Relaxed structures from a DFT study of the Ga vacancy at the Ga core of the 90° Shockley partial in GaAs (F-43m)

They can include metastable forms and reference structures, such as a clean host or a free molecule. Learned potentials proposed many of the starting structures, and made any amorphous part.

The defect in the dipole's cell (As288Ga287, charge -3), relaxed in r2SCAN:
575
Lattice="19.6274 -19.6999 0.0151 21.968 19.6999 -0.0305 0 0 16.0337" pbc="T T T"
As 20.457 -16.824 0.046
Ga 22.744 -15.994 0.038
As 15.685 -13.531 0.028
As 22.637 -13.536 0.021
Ga 18.005 -12.707 0.026
Ga 24.917 -12.675 0.007
As 10.983 -10.251 0.031
As 17.971 -10.247 0.015
Ga 13.316 -9.405 0.008
Ga 20.289 -9.428 0.007
As 20.32 -6.97 -0.001
Ga 8.616 -6.105 0.026
Ga 15.701 -6.098 0.002
As 36.234 -3.781 -0.008
As 8.547 -3.64 0.032
Ga 3.831 -2.872 0.043
As 38.256 -0.431 0.003
As 35.457 2.823 0.024
As 7.65 2.883 0.005
Ga 30.601 3.603 0.041
Ga 37.766 3.707 0.017
As 30.605 6.097 0.013
As 23.576 6.159 -0.013
Ga 18.98 6.979 -0.016
Ga 25.909 6.969 -0.008
Ga 32.942 6.957 0.006
As 19.016 9.434 -0.006
As 25.951 9.435 -0.002
Ga 14.438 10.216 0.004
Ga 21.315 10.258 -0.006
Ga 28.279 10.262 0.008
As 14.41 12.653 0.037
As 21.287 12.713 0.003
As 28.262 12.732 0.003
Ga 16.694 13.481 -0.012
Ga 23.59 13.538 0.002
As 23.493 15.993 0.009
Ga 18.86 16.803 0.001
As 3.516 -0.416 0.131
Ga 1.183 0.421 0.089
Ga 8.043 0.416 0.102
Ga 31.888 -3.009 0.151
As 32.451 -0.62 0.624
Ga 11.222 0.658 1.739
As 34.698 -0.602 1.788
As 14.858 -0.251 1.781
As 12.261 -3.579 1.885
As 28.754 -0.468 1.882
Ga 24.295 0.421 1.912
As 10.986 3.045 1.939
Ga 13.34 3.751 1.87
Ga 8.715 7.018 1.945
As 16.992 -16.819 2.045
Ga 19.295 -15.988 2.044
As 19.176 -13.534 2.028
As 26.057 -13.502 1.997
Ga 14.471 -12.746 2.031
Ga 21.48 -12.714 2.021
As 14.467 -10.261 2.019
As 21.442 -10.259 2.008
As 28.313 -10.253 1.982
Ga 30.626 -9.505 1.985
Ga 9.817 -9.394 2.037
Ga 16.8 -9.425 2.019
Ga 23.744 -9.43 2.004
As 30.609 -7.08 1.985
As 16.835 -6.958 2.013
As 23.768 -6.979 1.993
As 9.831 -6.903 2.029
Ga 26.073 -6.168 1.983
Ga 12.181 -6.053 1.959
Ga 19.17 -6.141 2.004
As 19.287 -3.684 1.997
As 26.161 -3.714 1.969
Ga 35.107 -3.019 2.01
Ga 21.621 -2.856 1.981
Ga 28.469 -2.926 1.972
Ga 14.684 -2.681 1.972
As 21.935 -0.408 1.961
Ga 17.233 0.398 1.951
Ga 39.285 0.424 2.027
As 4.261 2.871 2.028
As 17.659 2.857 1.955
As 24.624 2.868 1.966
Ga 34.156 3.561 2.015
Ga 19.964 3.683 1.977
Ga 27.006 3.653 1.975
Ga 6.512 3.759 1.987
As 20.111 6.147 1.989
As 27.086 6.128 1.988
As 34.102 6.069 2.005
As 13.277 6.193 1.982
Ga 29.435 6.937 2.023
Ga 15.572 6.979 1.983
Ga 22.421 6.977 1.992
As 15.58 9.418 2.006
As 22.469 9.439 2
As 29.462 9.426 2.011
Ga 17.868 10.247 2
Ga 24.786 10.264 2.002
As 17.828 12.697 2.01
As 24.769 12.728 2.008
Ga 20.116 13.526 2.005
Ga 27.089 13.565 2.013
As 20.008 15.979 2.01
Ga 22.29 16.815 2.007
As 21.983 19.273 2.024
Ga 32.897 -6.301 2.083
As 5.047 -3.671 2.05
Ga 7.371 -2.794 2.077
Ga 4.71 0.426 2.108
As 31.703 2.764 2.096
As 32.859 -3.878 2.177
As 7.104 -0.332 2.234
Ga 31.023 0.371 2.322
As 11.792 -0.42 3.836
Ga 11.163 -2.814 3.932
As 25.334 -0.424 3.945
Ga 27.649 0.379 3.882
As 20.449 -16.829 4.047
Ga 22.74 -15.999 4.045
As 15.676 -13.548 4.032
As 22.624 -13.547 4.026
Ga 17.998 -12.722 4.028
Ga 24.915 -12.722 4.017
As 10.983 -10.267 4.035
As 17.97 -10.262 4.017
As 24.867 -10.277 4.006
Ga 27.163 -9.475 3.99
Ga 13.307 -9.39 4.017
Ga 20.288 -9.44 4.011
As 20.322 -6.984 3.999
As 27.155 -7.044 3.988
As 13.327 -6.904 3.995
Ga 29.467 -6.33 3.987
Ga 22.634 -6.153 3.993
Ga 15.68 -6.092 4.013
Ga 8.672 -6.025 4.042
As 29.454 -3.919 3.961
As 22.746 -3.699 3.978
As 15.763 -3.629 3.999
Ga 3.795 -2.879 4.04
Ga 25.059 -2.876 3.968
Ga 18.135 -2.834 3.996
As 3.469 -0.421 4.045
As 18.408 -0.385 3.981
As 38.081 -0.429 3.967
Ga 1.138 0.414 4.038
Ga 14.159 0.388 3.982
Ga 20.783 0.417 3.972
Ga 35.681 0.396 3.984
As 28.145 2.814 4
As 35.413 2.85 4.014
As 14.287 2.874 3.96
As 21.124 2.867 3.974
As 7.587 3.001 4.019
Ga 16.583 3.682 3.973
Ga 23.465 3.689 3.974
Ga 37.75 3.69 4.006
Ga 9.856 3.842 3.985
As 16.678 6.143 3.995
As 23.587 6.154 3.988
As 9.851 6.261 3.955
Ga 32.941 6.937 4.017
Ga 12.159 7.006 3.98
Ga 18.974 6.968 3.994
Ga 25.922 6.972 3.992
As 12.137 9.435 3.991
As 19.007 9.424 4.005
As 25.968 9.445 4.001
Ga 14.445 10.2 4.018
Ga 21.306 10.253 4.004
Ga 28.3 10.286 4.012
As 21.271 12.71 4.011
As 28.306 12.771 4.011
Ga 16.68 13.506 4.021
Ga 23.574 13.531 4.008
As 23.465 15.987 4.012
Ga 18.838 16.818 4.007
As 36.213 -3.744 4.055
As 8.687 -3.519 4.056
Ga 30.568 3.61 4.093
As 30.592 6.097 4.053
As 14.42 12.624 4.054
Ga 31.674 -3.045 4.167
Ga 8.098 0.617 4.347
As 31.141 -0.642 4.584
Ga 10.307 0.615 5.44
As 28.866 -0.638 5.734
Ga 28.41 -3.037 5.948
As 10.957 2.942 5.939
As 16.957 -16.829 6.049
Ga 19.269 -16.006 6.046
As 19.161 -13.549 6.036
As 26.048 -13.504 6.037
Ga 14.506 -12.711 6.039
Ga 21.468 -12.729 6.031
As 21.429 -10.273 6.018
As 28.307 -10.253 5.999
As 14.486 -10.241 6.018
Ga 30.616 -9.486 6.01
Ga 9.82 -9.406 6.042
Ga 16.816 -9.424 6.019
Ga 23.73 -9.447 6.007
As 30.597 -7.062 6.015
As 16.852 -6.966 6.001
As 23.748 -6.998 5.999
As 9.832 -6.914 6.044
Ga 26.052 -6.203 5.992
Ga 12.18 -6.063 6.022
Ga 19.183 -6.146 6.001
As 26.108 -3.758 5.979
As 5.004 -3.707 6.037
As 19.305 -3.691 5.982
As 12.234 -3.578 6.024
Ga 21.638 -2.861 5.985
Ga 35.037 -2.896 6.047
Ga 7.308 -2.821 6.042
Ga 14.655 -2.78 6.04
As 21.94 -0.412 5.965
As 34.718 -0.444 6.028
Ga 17.315 0.413 6.041
Ga 24.271 0.426 5.963
Ga 39.225 0.409 6.005
As 4.241 2.873 6.04
As 17.689 2.865 5.993
As 24.609 2.873 5.985
Ga 13.254 3.728 5.971
Ga 20.004 3.683 5.986
Ga 26.975 3.68 5.982
Ga 6.503 3.756 6.045
As 20.118 6.147 5.996
As 27.076 6.146 6.003
As 34.153 6.143 6.023
As 13.263 6.174 5.985
Ga 8.71 7.015 5.976
Ga 15.564 6.968 6.003
Ga 22.43 6.97 5.995
Ga 29.423 6.959 6.04
As 15.575 9.411 6.026
As 22.468 9.431 6.004
As 29.458 9.439 6.024
Ga 17.864 10.247 6.009
Ga 24.784 10.249 6.005
As 17.825 12.697 6.023
As 24.753 12.71 6.009
Ga 20.109 13.54 6.012
Ga 27.069 13.537 6.01
As 20 15.996 6.017
Ga 22.285 16.827 6.014
As 21.975 19.286 6.009
Ga 32.891 -6.278 6.061
As 32.836 -3.861 6.118
As 6.762 -0.408 6.13
Ga 4.485 0.409 6.087
As 31.886 2.839 6.096
Ga 34.228 3.673 6.056
As 14.922 -0.329 6.182
Ga 32.384 0.428 6.348
As 10.197 -0.394 7.708
Ga 10.828 -2.788 7.937
As 25.476 -0.424 7.908
Ga 27.883 0.393 7.858
As 15.679 -13.544 8.048
As 22.622 -13.547 8.038
Ga 17.998 -12.72 8.043
Ga 24.902 -12.689 8.028
As 17.97 -10.259 8.028
As 24.866 -10.25 8.017
Ga 13.317 -9.422 8.028
Ga 20.288 -9.436 8.023
Ga 27.166 -9.449 8.001
As 20.321 -6.978 8.011
As 27.167 -7.016 8.002
As 13.359 -6.949 8.004
Ga 22.636 -6.151 8.006
Ga 29.467 -6.246 8.013
Ga 8.6 -6.123 8.048
Ga 15.709 -6.143 8.013
As 29.478 -3.822 7.988
As 15.834 -3.69 7.997
As 22.754 -3.692 7.994
As 36.189 -3.729 8.047
Ga 18.192 -2.869 7.999
Ga 25.074 -2.865 7.987
As 18.533 -0.425 7.983
As 38.172 -0.425 8.036
Ga 20.85 0.418 7.975
As 28.183 2.841 7.962
As 35.432 2.809 8.044
As 7.641 2.878 8.022
As 21.138 2.87 7.995
As 14.364 3.009 8.009
Ga 23.47 3.698 7.993
Ga 37.737 3.691 8.037
Ga 9.883 3.782 7.955
Ga 16.649 3.751 8.004
As 30.602 6.095 8.039
As 9.847 6.215 7.969
As 16.711 6.19 8.01
As 23.582 6.156 8.004
Ga 32.945 6.94 8.035
Ga 12.148 6.992 7.989
Ga 19.003 6.997 8.003
Ga 25.914 6.965 8.011
As 12.137 9.421 7.992
As 19.021 9.446 8.012
As 25.949 9.429 8.015
Ga 14.433 10.229 8.028
Ga 21.319 10.267 8.008
Ga 28.276 10.252 8.03
As 21.281 12.722 8.012
As 28.25 12.718 8.022
Ga 16.666 13.528 8.019
Ga 23.584 13.541 8.014
As 23.479 15.996 8.014
Ga 18.826 16.82 8.021
As 20.435 -16.831 8.054
Ga 22.723 -16.003 8.051
As 10.984 -10.264 8.051
As 8.511 -3.665 8.054
Ga 31.74 -2.996 8.116
Ga 3.815 -2.87 8.053
As 3.472 -0.418 8.129
Ga 35.804 0.331 8.111
Ga 1.13 0.41 8.069
Ga 7.91 0.394 8.118
Ga 30.594 3.602 8.075
As 14.395 12.665 8.063
Ga 13.887 0.627 8.269
As 32.223 -0.685 8.438
Ga 11.666 0.618 9.36
As 12.254 -3.566 9.887
As 28.735 -0.479 9.945
Ga 24.321 0.417 9.931
As 10.986 2.944 9.931
As 19.174 -13.539 10.047
As 26.055 -13.508 10.016
Ga 21.476 -12.718 10.04
As 14.469 -10.268 10.04
As 21.438 -10.262 10.028
As 28.311 -10.246 9.999
Ga 30.625 -9.49 10.009
Ga 16.805 -9.439 10.034
Ga 23.738 -9.433 10.024
As 30.612 -7.067 10.004
As 16.845 -6.975 10.029
As 23.759 -6.982 10.014
As 9.836 -6.901 10.045
Ga 19.178 -6.152 10.019
Ga 26.062 -6.173 10.006
Ga 12.186 -6.047 9.973
As 19.307 -3.695 10.015
As 26.146 -3.72 9.999
Ga 21.64 -2.858 9.999
Ga 28.451 -2.934 9.992
Ga 14.709 -2.808 9.986
As 15.219 -0.399 10.029
As 21.966 -0.41 9.979
Ga 17.507 0.407 10.018
Ga 39.306 0.414 10.031
As 4.249 2.869 10.04
As 17.716 2.87 10.008
As 24.633 2.867 9.989
Ga 6.504 3.75 10
Ga 20.016 3.696 10.005
Ga 27.012 3.654 9.996
Ga 13.238 3.823 10.006
As 27.09 6.13 10.008
As 34.107 6.051 10.034
As 13.278 6.245 10.011
As 20.126 6.156 10.008
Ga 8.71 7.025 9.966
Ga 15.582 6.995 10.019
Ga 22.434 6.984 10.009
As 15.583 9.433 10.026
As 22.473 9.444 10.014
As 29.466 9.424 10.034
Ga 17.87 10.262 10.016
Ga 24.788 10.268 10.018
As 17.828 12.709 10.017
As 24.765 12.73 10.021
Ga 20.116 13.536 10.018
Ga 27.083 13.565 10.029
As 20.009 15.984 10.015
Ga 22.29 16.816 10.017
As 22.003 19.275 10.036
As 16.983 -16.827 10.062
Ga 19.282 -15.995 10.06
Ga 14.47 -12.754 10.054
Ga 9.822 -9.394 10.056
Ga 32.887 -6.222 10.096
As 32.855 -3.798 10.141
As 5.034 -3.673 10.062
Ga 7.355 -2.798 10.103
Ga 35.093 -2.823 10.06
As 34.645 -0.436 10.103
Ga 4.672 0.422 10.12
As 31.722 2.73 10.106
Ga 34.179 3.532 10.062
Ga 29.442 6.932 10.051
As 7.052 -0.343 10.267
Ga 31.048 0.323 10.272
As 11.824 -0.363 11.67
Ga 27.632 0.387 11.914
Ga 35.967 0.383 11.929
As 22.628 -13.546 12.046
Ga 18.008 -12.711 12.049
Ga 24.918 -12.72 12.033
As 17.976 -10.253 12.04
As 24.871 -10.274 12.024
Ga 27.166 -9.469 12.009
Ga 13.307 -9.385 12.033
Ga 20.292 -9.434 12.032
As 20.323 -6.979 12.025
As 27.16 -7.037 12.008
As 13.33 -6.896 12.011
Ga 29.471 -6.315 12.003
Ga 15.689 -6.106 12.027
Ga 22.634 -6.148 12.017
As 29.47 -3.905 11.981
As 15.789 -3.653 12.031
As 22.747 -3.695 12.01
As 36.241 -3.735 12.03
Ga 25.062 -2.875 12.001
Ga 18.16 -2.842 12.011
Ga 11.211 -2.737 11.954
As 25.324 -0.423 11.985
Ga 20.853 0.418 12.011
As 28.15 2.815 12.022
As 14.292 2.854 11.978
As 21.142 2.872 12.01
As 7.598 2.993 12.027
Ga 16.579 3.674 12.017
Ga 23.475 3.696 11.997
Ga 37.761 3.705 12.033
Ga 9.874 3.825 11.951
As 16.683 6.139 12.016
As 23.593 6.162 12.008
As 9.857 6.253 11.959
Ga 32.946 6.937 12.033
Ga 12.157 7.025 12.019
Ga 18.977 6.967 12.012
Ga 25.925 6.981 12.008
As 19.011 9.423 12.014
As 12.138 9.453 12.013
As 25.971 9.454 12.017
Ga 14.443 10.229 12.032
Ga 21.309 10.255 12.019
Ga 28.304 10.296 12.028
As 21.276 12.711 12.021
As 28.313 12.782 12.025
Ga 16.692 13.524 12.028
Ga 23.577 13.534 12.024
As 23.47 15.989 12.025
Ga 18.876 16.819 12.032
As 20.45 -16.827 12.065
Ga 22.74 -16 12.062
As 15.693 -13.535 12.053
As 10.984 -10.265 12.054
Ga 8.682 -6.005 12.056
As 8.715 -3.499 12.061
Ga 3.801 -2.878 12.059
As 3.495 -0.419 12.088
As 18.521 -0.403 12.063
As 38.293 -0.426 12.071
Ga 14.165 0.348 12.089
Ga 1.166 0.418 12.059
As 35.463 2.832 12.06
Ga 30.59 3.571 12.103
As 30.603 6.074 12.075
As 14.422 12.659 12.054
Ga 31.698 -3.03 12.161
Ga 8.123 0.606 12.346
As 31.22 -0.628 12.641
Ga 10.397 0.673 13.331
As 28.903 -0.605 13.745
As 10.99 2.979 13.921
As 21.438 -10.262 14.039
As 14.487 -10.23 14.036
As 28.319 -10.25 14.013
Ga 30.624 -9.47 14.033
Ga 16.816 -9.412 14.04
Ga 23.739 -9.435 14.026
As 16.848 -6.954 14.031
As 23.759 -6.986 14.021
As 30.614 -7.041 14.03
Ga 26.065 -6.188 14.013
Ga 19.179 -6.139 14.025
Ga 12.188 -6.026 14.033
As 19.297 -3.687 14.019
As 26.14 -3.744 14.006
As 12.274 -3.544 14.031
Ga 28.444 -2.999 13.963
Ga 21.629 -2.858 14.012
Ga 35.106 -2.912 14.026
Ga 7.336 -2.824 14.05
Ga 14.701 -2.664 14.034
As 21.939 -0.41 14.025
As 34.891 -0.449 13.951
Ga 17.243 0.387 14.032
Ga 24.258 0.434 13.998
As 17.669 2.849 14.029
As 24.609 2.88 14.01
Ga 19.972 3.679 14.009
Ga 26.975 3.69 13.996
Ga 6.518 3.757 14.049
As 20.116 6.144 14.014
As 13.272 6.152 13.995
As 27.077 6.155 14.019
As 34.16 6.153 14.042
Ga 8.723 7.013 13.984
Ga 15.557 6.973 14.02
Ga 22.426 6.972 14.012
Ga 29.427 6.96 14.048
As 15.577 9.417 14.03
As 22.469 9.433 14.02
As 29.462 9.444 14.037
Ga 17.87 10.237 14.02
Ga 24.785 10.255 14.022
As 17.842 12.683 14.02
As 24.759 12.716 14.026
Ga 20.125 13.529 14.032
Ga 27.077 13.547 14.025
As 20.029 15.981 14.035
Ga 22.311 16.821 14.04
As 16.987 -16.821 14.075
Ga 19.289 -15.992 14.072
As 19.175 -13.536 14.057
As 26.059 -13.502 14.051
Ga 14.512 -12.7 14.051
Ga 21.479 -12.717 14.05
Ga 9.822 -9.391 14.055
As 9.841 -6.898 14.055
Ga 32.911 -6.26 14.076
As 32.883 -3.83 14.122
As 5.021 -3.697 14.054
Ga 4.542 0.417 14.127
Ga 39.383 0.431 14.053
As 31.931 2.807 14.127
As 4.255 2.876 14.057
Ga 13.326 3.689 14.06
Ga 34.264 3.685 14.055
As 22.08 19.286 14.066
As 6.842 -0.403 14.176
As 14.877 -0.244 14.3
Ga 32.625 0.417 14.35
As 10.434 -0.337 15.72
Ga 27.866 0.407 15.85
As 25.467 -0.418 15.93
Ga 9.883 3.783 15.929
As 24.886 -10.232 16.031
Ga 27.191 -9.427 16.015
As 27.207 -6.982 16.017
As 13.357 -6.933 16.017
Ga 29.515 -6.191 16.027
Ga 22.637 -6.147 16.024
As 22.753 -3.689 16.016
As 29.569 -3.737 16.009
As 15.802 -3.65 16.024
Ga 25.073 -2.86 15.999
Ga 10.887 -2.783 15.967
Ga 18.155 -2.844 16.022
As 18.456 -0.402 16.017
Ga 20.781 0.419 16.01
Ga 35.942 0.376 15.957
As 14.326 2.664 15.998
As 28.184 2.848 15.973
As 21.117 2.868 16.013
Ga 16.486 3.712 16.003
Ga 23.451 3.699 16.01
As 9.861 6.216 15.982
As 16.692 6.16 16.015
Ga 12.169 6.978 15.996
As 12.143 9.411 16.006
